Relaxed crystal structures

Sr2SbCl (I41/amd), relaxed in HSEsol:
{"group": "I4_1/amd", "origin": 2, "cell": {"a": 6.414, "c": 13.118}, "sites": [["Sr", "8e", 0, 0.25, 0.1192], ["Sb", "4a", 0, 0.75, 0.125], ["Cl", "4b", 0, 0.25, 0.375]]}

Sr2AsCl (R-3m), relaxed in HSEsol:
{"group": "R-3m", "cell": {"a": 4.471, "c": 21.021}, "sites": [["Sr", "6c", 0, 0, 0.2584], ["As", "3a", 0, 0, 0], ["Cl", "3b", 0, 0, 0.5]]}

Sr3AsCl3 (Pm-3m), relaxed in HSEsol:
{"group": "Pm-3m", "cell": {"a": 6.027}, "sites": [["As", "1a", 0, 0, 0], ["Sr", "3d", 0.5, 0, 0], ["Cl", "3c", 0, 0.5, 0.5]]}

SbCl5 (P63/mmc), relaxed in HSEsol:
{"group": "P6_3/mmc", "cell": {"a": 7.702, "c": 8.138}, "sites": [["Sb", "2c", "1/3", "2/3", 0.25], ["Cl", "6h", 0.1618, 0.3236, 0.25], ["Cl", "4f", "1/3", "2/3", 0.5373]]}

SbI3Cl6 (Pmmn), relaxed in HSEsol:
{"group": "Pmmn", "origin": 2, "cell": {"a": 11.615, "b": 8.594, "c": 9.848}, "sites": [["I", "2a", 0.25, 0.25, 0.3989], ["I", "4e", 0.25, 0.4944, 0.2207], ["Sb", "2b", 0.25, 0.75, 0.7831], ["Cl", "2b", 0.25, 0.75, 0.0576], ["Cl", "2b", 0.25, 0.75, 0.5483], ["Cl", "4e", 0.25, 0.4794, 0.8089], ["Cl", "4f", 0.5499, 0.25, 0.1942]]}

SbI3Cl6 (C2/m), relaxed in HSEsol:
{"group": "C2/m", "cell": {"a": 13.568, "b": 18.471, "c": 7.352, "beta": 116.64}, "sites": [["I", "4i", 0.2925, 0, 0.2298], ["I", "8j", 0.1643, 0.113, 0.2386], ["Sb", "4g", 0, 0.3171, 0], ["Cl", "8j", 0.0269, 0.2213, 0.2494], ["Cl", "8j", 0.0255, 0.4032, 0.2516], ["Cl", "8j", 0.1887, 0.3124, 0.0966]]}

Sr3SbCl3 (Pm-3m), relaxed in HSEsol:
{"group": "Pm-3m", "cell": {"a": 6.223}, "sites": [["Sb", "1a", 0, 0, 0], ["Sr", "3d", 0.5, 0, 0], ["Cl", "3c", 0, 0.5, 0.5]]}

Sr3SbBr3 (Pm-3m), relaxed in HSEsol:
{"group": "Pm-3m", "cell": {"a": 6.36}, "sites": [["Sb", "1a", 0, 0, 0], ["Sr", "3d", 0.5, 0, 0], ["Br", "3c", 0, 0.5, 0.5]]}

Sr3SbBr3 (I4132), relaxed in HSEsol:
{"group": "I4_132", "cell": {"a": 12.81}, "sites": [["Sb", "8a", 0.125, 0.125, 0.125], ["Sr", "24g", 0.125, 0.1242, 0.3742], ["Br", "24h", 0.125, 0.3698, 0.8802]]}

Sr3SbBr3 (R-3c), relaxed in HSEsol:
{"group": "R-3c", "cell": {"a": 14.194, "c": 8.043}, "sites": [["Sr", "18e", 0.1739, 0, 0.25], ["Sb", "6b", 0, 0, 0], ["Br", "18e", 0.4443, 0, 0.25]]}
